Relaxed structures from a DFT study of amorphous CoSi; melt-quenched

They can include metastable forms, forms that only their symmetry keeps from distorting, and reference structures, such as a clean host or a free molecule. Many lattices were held, and may come from another functional. Learned potentials proposed many of the starting structures, and made any amorphous part.

A cell of the glass (70 Co and 70 Si atoms), relaxed in PBEsol with its volume free:
140
Lattice="11.6222 0 0 0 11.6222 0 0 0 11.6222" pbc="T T T"
Co 10.945 4.696 0.004
Co 9.691 6.996 0.075
Si 9.196 3.3 0.233
Co 0.634 0.816 0.348
Co 1.795 4.865 0.257
Si 2.936 6.815 0.286
Si 8.167 10.937 0.332
Si 0.78 10.198 0.749
Si 5.737 8.318 0.796
Si 10.074 9.262 0.769
Co 5.948 10.507 0.789
Si 0.66 2.99 0.89
Si 5.266 3.346 0.962
Si 0.262 6.505 1
Co 3.535 8.945 0.952
Co 8.45 1.399 1.121
Si 7.666 6.513 1.104
Co 3.021 2.71 1.226
Co 7.873 8.847 1.192
Co 4.086 5.184 1.413
Co 4.804 1.049 1.503
Co 7.486 3.951 1.489
Si 9.638 5.295 1.796
Si 10.617 1.06 1.923
Co 2.498 11.391 1.861
Co 0.104 8.452 2.058
Si 6.556 2.135 2.467
Co 0.217 4.708 2.466
Co 2.084 6.926 2.471
Si 4.322 7.302 2.471
Si 4.524 10.525 2.474
Co 9.175 10.883 2.453
Co 9.723 3.096 2.578
Si 2.42 4.299 2.616
Si 5.972 5.289 2.67
Co 9.269 7.411 2.695
Co 6.614 7.547 2.811
Si 2.14 9.357 2.754
Co 0.071 10.921 2.775
Co 6.792 11.571 2.768
Co 1.027 2.122 3.007
Si 3.194 1.414 3.225
Co 4.618 3.214 3.223
Si 7.718 9.464 3.402
Si 8.559 1.325 3.585
Si 11.463 6.736 3.597
Si 10.32 9.303 3.601
Si 7.874 3.932 3.823
Co 3.85 5.575 3.952
Co 9.826 5.221 4.09
Co 10.636 1.245 4.29
Si 7.98 6.434 4.325
Co 5.603 9.597 4.271
Co 3.19 10.851 4.335
Si 11.176 3.435 4.368
Si 5.413 0.168 4.495
Co 1.085 8.506 4.507
Co 1.585 4.325 4.634
Si 5.433 7.171 4.629
Si 1.062 11.572 4.598
Co 6.665 2.186 4.731
Si 2.193 6.623 4.829
Co 6.019 4.862 4.941
Co 7.823 11.327 5.038
Co 9.954 7.702 5.224
Si 1.731 2.275 5.309
Co 3.945 1.544 5.357
Si 3.967 3.785 5.455
Co 7.419 8.271 5.483
Co 10.853 10.403 5.519
Si 3.208 9.012 5.587
Co 9.221 3.08 5.716
Co 0.365 6.189 5.926
Si 9.513 0.78 6.249
Si 10.04 5.215 6.302
Co 5.146 8.482 6.41
Si 8.92 9.85 6.382
Co 0.254 0.911 6.502
Si 6.955 3.616 6.531
Si 4.007 6.538 6.518
Si 0.038 8.474 6.538
Co 1.621 10.27 6.469
Si 6.401 10.35 6.454
Si 5.818 1.334 6.695
Si 6.798 6.11 6.653
Si 1.636 4.379 6.83
Si 2.495 0.797 6.973
Co 4.233 11.009 6.988
Si 8.741 7.49 7.137
Si 10.845 2.751 7.308
Co 4.805 4.683 7.449
Co 7.713 0.246 7.653
Co 8.583 4.705 7.835
Si 1.549 6.716 7.824
Si 11.373 10.684 7.814
Co 10.694 6.901 7.915
Co 3.315 8.225 8.037
Si 8.503 2.36 8.052
Co 7.597 9.21 8.095
Co 1.386 2.488 8.165
Co 11.462 4.667 8.164
Co 5.763 7.087 8.353
Co 6.225 2.686 8.52
Si 5.261 9.413 8.514
Si 2.541 10.362 8.505
Co 10.337 0.896 8.628
Si 3.771 2.942 8.618
Co 0.82 8.799 8.619
Si 5.381 0.555 8.954
Co 2.237 4.755 9.018
Si 6.587 5.054 8.989
Co 3.156 0.808 9.142
Si 3.956 6.107 9.16
Co 8.311 6.948 9.195
Si 8.94 10.822 9.202
Si 10.437 8.258 9.648
Si 0.884 0.762 9.7
Co 9.774 3.237 9.731
Si 9.888 5.538 9.753
Co 6.63 10.661 9.937
Si 0.325 3.502 9.999
Co 8.08 1.312 10.1
Si 6.797 8.237 10.14
Si 0.714 6.11 10.181
Si 2.498 8.499 10.167
Co 11.093 10.572 10.263
Co 4.565 7.802 10.499
Co 2.152 2.561 10.571
Co 8.718 9.199 10.572
Co 4.744 2.243 10.655
Si 6.901 3.168 10.703
Co 2.199 10.629 10.736
Si 4.46 10.166 10.826
Si 10.214 1.088 10.946
Si 3.696 4.259 10.875
Co 7.801 5.193 10.889
Co 0.525 8.227 11.126
Si 5.527 5.866 11.281
Si 6.314 0.816 11.45
Si 3.164 0.803 11.553

A cell of the glass (70 Co and 70 Si atoms), relaxed in PBEsol with its volume free:
140
Lattice="11.651 0 0 0 11.651 0 0 0 11.651" pbc="T T T"
Co 7.427 3.039 0.052
Si 3.436 4.383 0.086
Co 11.4 6.806 0.093
Co 5.555 5.107 0.237
Co 8.604 0.654 0.279
Si 6.26 1.238 0.327
Si 11.274 1.091 0.492
Si 10.335 4.797 0.511
Si 0.007 8.972 0.536
Co 9.471 8.496 0.687
Si 1.972 6.649 0.804
Si 3.828 1.85 1.045
Si 4.918 7.096 1.035
Si 7.752 5.192 1.102
Si 7.304 8.859 1.119
Co 1.777 10.128 1.348
Co 6.427 10.91 1.286
Si 1.597 3.539 1.421
Co 10.655 10.843 1.372
Si 9.003 2.73 1.679
Si 5.835 3.449 1.7
Co 4.02 11.364 1.768
Co 1.487 1.124 1.896
Co 0.282 5.358 1.946
Si 8.546 10.91 2.043
Co 11.142 2.902 2.099
Si 3.638 9.011 2.157
Co 3.732 4.282 2.348
Si 10.34 7.019 2.279
Co 7.237 1.626 2.367
Co 7.985 7.148 2.425
Co 9.325 4.822 2.715
Co 3.3 6.827 2.687
Co 5.715 5.75 2.796
Si 0.151 9.812 2.944
Co 4.718 2.009 3.106
Si 11.002 0.883 3.158
Si 5.909 0.046 3.339
Si 2.602 2.478 3.307
Si 2.452 11.106 3.288
Si 1.044 6.822 3.384
Co 7.232 9.703 3.538
Si 6.016 7.812 3.661
Co 2.011 8.834 3.741
Co 9.893 10.679 3.816
Si 8.151 3.189 3.937
Si 11.179 4.354 3.899
Co 1.761 4.63 3.916
Si 9.069 8.388 3.943
Co 4.588 9.971 3.9
Si 7.659 5.692 4.072
Si 5.527 3.888 4.177
Si 8.32 0.599 4.278
Co 0.634 2.39 4.328
Co 11.221 8.299 4.416
Si 3.721 5.503 4.542
Co 6.389 1.848 4.876
Si 3.723 8.026 4.949
Si 4.258 0.851 5.038
Co 3.472 3.107 5.244
Si 1.147 0.535 5.273
Co 9.488 4.719 5.336
Co 5.763 6.176 5.391
Co 2.733 10.766 5.419
Co 1.91 6.819 5.513
Si 11.133 6.406 5.574
Co 10.613 0.617 5.733
Co 5.652 8.727 5.7
Co 6.646 11.17 5.664
Co 8.633 2.173 5.816
Co 7.086 4.125 5.806
Si 7.752 9.283 5.781
Si 10.64 9.994 5.948
Si 10.782 2.862 5.981
Si 1.265 8.974 5.964
Si 1.578 4.007 6.157
Co 9.481 7.994 6.237
Si 8.001 6.114 6.532
Si 4.668 10.546 6.5
Si 5.078 3.595 6.747
Si 8.678 0.02 6.782
Co 3.526 5.229 6.844
Co 3.291 8.893 7.059
Co 0.84 10.858 7.15
Co 5.057 1.316 7.175
Si 2.85 0.546 7.288
Si 10.414 4.919 7.327
Si 4.998 7.345 7.325
Si 7.148 2.388 7.479
Co 0.859 5.84 7.538
Co 7.229 7.92 7.554
Co 2.964 2.863 7.838
Si 11.602 1.112 7.881
Co 9.566 1.907 7.934
Co 5.959 5.4 7.949
Si 10.873 7.447 7.882
Co 0.252 3.368 7.967
Co 8.3 4.358 8.019
Si 6.504 11.328 7.973
Si 2.792 6.878 8.15
Si 9.094 9.167 8.166
Co 1.176 8.435 8.273
Co 4.284 10.912 8.692
Si 11.174 10.471 8.887
Si 5.917 9.137 8.961
Co 8.518 11.271 9.047
Si 1.904 4.469 9.115
Co 1.743 0.767 9.236
Si 4.315 4.409 9.205
Si 7.589 6.432 9.203
Si 2.159 10.164 9.215
Si 10.013 3.607 9.328
Si 4.013 1.522 9.387
Co 10.642 5.766 9.402
Co 3.848 8.443 9.434
Co 6.409 1.316 9.513
Si 6.683 3.815 9.657
Si 0.942 6.732 9.814
Si 8.544 1.775 9.942
Co 10.749 8.508 9.908
Co 10.6 0.728 9.959
Si 5.286 6.749 10.097
Co 8.027 8.855 10.063
Si 0.429 2.571 10.161
Co 3.131 6.175 10.438
Co 8.583 4.893 10.566
Si 6.954 10.859 10.7
Si 9.328 6.965 10.823
Co 4.978 2.851 10.905
Co 1.742 8.471 10.911
Co 0.492 10.746 10.902
Si 9.626 10.386 10.999
Co 2.437 2.48 11.057
Co 4.719 11.626 11.056
Co 1.085 4.745 11.201
Co 10.041 2.764 11.348
Co 5.627 8.987 11.276
Si 2.326 0.239 11.518
Co 7.123 6.952 11.473
Si 3.553 9.702 11.464

A cell of the glass (70 Co and 70 Si atoms), relaxed in PBEsol with its volume free:
140
Lattice="11.6774 0 0 0 11.6774 0 0 0 11.6774" pbc="T T T"
Si 5.483 4.643 0.021
Si 8.042 0.297 0.301
Si 11.666 7.704 0.41
Si 10.55 10.106 0.37
Si 6.117 10.167 0.394
Si 3.383 0.805 0.479
Co 4.473 8.606 0.505
Co 5.722 0.746 0.617
Co 9.165 2.309 0.643
Co 10.171 6.049 0.766
Si 1.881 3.45 0.897
Co 7.412 5.58 0.891
Co 2.714 10.309 0.903
Si 0.868 11.671 0.894
Si 2.464 5.937 1.128
Co 8.397 9.808 1.098
Co 11.208 3.843 1.26
Si 8.605 7.577 1.298
Si 5.519 6.838 1.43
Si 8.984 4.239 1.769
Co 3.929 4.548 1.853
Si 7.293 1.797 1.995
Si 4.86 2.348 2.049
Si 2.446 8.183 2.039
Co 0.444 9.453 1.956
Si 0.282 5.599 2.331
Co 6.301 8.778 2.326
Co 8.934 0.329 2.427
Co 3.875 0.331 2.525
Si 10.603 2.062 2.481
Si 4.318 9.761 2.453
Si 6.072 4.793 2.687
Si 10.076 9.88 2.778
Co 11.516 0.107 2.935
Si 9.789 6.429 3.128
Si 1.945 10.639 3.084
Si 1.987 1.558 3.175
Co 1.514 3.764 3.203
Si 7.421 10.506 3.289
Co 2.241 6.244 3.351
Co 4.682 6.604 3.436
Co 8.495 8.376 3.394
Co 10.429 4.07 3.619
Co 6.409 2.859 3.711
Co 8.077 4.958 3.742
Si 0.512 8.464 4.03
Si 3.649 4.45 4.069
Si 6.903 6.896 4.123
Co 2.954 8.771 4.24
Si 5.024 1.148 4.274
Si 8.681 2.77 4.306
Co 5.266 10.504 4.29
Si 9.713 0.05 4.493
Co 11.672 6.22 4.486
Co 2.97 0.013 4.728
Co 7.481 0.779 4.66
Co 10.858 1.9 4.934
Si 0.672 0.166 4.964
Co 5.863 4.936 5.014
Si 5.02 8.232 4.952
Si 0.253 3.948 5.244
Co 9.245 6.639 5.326
Si 9.486 9.026 5.257
Co 1.683 2.202 5.454
Si 1.898 7.081 5.501
Co 7.127 8.787 5.542
Co 4.178 2.874 5.614
Si 6.422 2.809 5.915
Co 2.276 4.808 5.855
Co 1.423 9.95 5.926
Si 7.791 5.018 6.08
Si 4.303 6.027 6.122
Si 3.762 10.054 6.063
Si 6.574 10.848 6.058
Co 9.764 3.834 6.196
Co 11.304 8.1 6.218
Co 8.792 10.933 6.316
Co 4.694 0.373 6.494
Si 9.118 1.565 6.641
Si 10.951 5.822 6.684
Si 2.41 0.396 6.809
Si 11.024 10.3 6.777
Co 3.453 8.017 6.854
Si 0.054 1.668 7.09
Si 8.254 7.613 7.077
Co 6.955 0.99 7.287
Si 2.638 2.784 7.377
Co 5.177 4.391 7.43
Si 5.829 8.345 7.437
Co 0.553 3.968 7.627
Co 1.275 6.495 7.603
Co 7.679 3.402 7.698
Si 5.099 2.213 7.862
Si 1.318 8.794 7.912
Si 3.033 5.08 8.079
Co 9.036 5.556 8.076
Co 9.353 9.339 8.121
Co 10.316 0.199 8.227
Co 0.978 11.221 8.216
Co 3.259 10.109 8.352
Si 9.884 3.445 8.473
Co 4.812 6.639 8.513
Si 5.271 11.129 8.459
Si 8.199 11.248 8.45
Co 3.357 0.91 8.746
Si 6.749 5.305 8.692
Si 10.12 7.42 8.744
Co 7.459 7.351 9.122
Co 11.517 2.193 9.271
Co 3.624 3.295 9.306
Si 11.495 5.45 9.271
Si 2.635 7.049 9.299
Si 7.446 1.879 9.378
Si 11.157 9.793 9.436
Co 5.481 9.024 9.53
Co 6.038 3.496 9.794
Co 0.382 7.625 9.767
Si 1.505 3.783 9.909
Si 7.677 9.352 10.058
Co 6.734 11.461 10.109
Si 9.574 1.383 10.192
Si 2.107 11.317 10.158
Si 5.011 1.509 10.302
Si 3.2 9.192 10.398
Co 9.25 10.802 10.411
Co 11.575 0.119 10.554
Si 8.674 6.089 10.619
Co 10.141 4.205 10.67
Si 5.004 7.031 10.653
Co 4.382 11.022 10.654
Co 3.444 5.361 10.763
Co 1.824 1.784 10.918
Co 9.58 8.21 10.875
Si 7.832 3.763 11.185
Co 0.925 9.621 11.186
Co 0.738 5.444 11.416
Co 2.249 7.58 11.446
Si 11.405 2.221 11.536
Co 6.881 7.922 11.602
Co 4.015 2.963 11.674
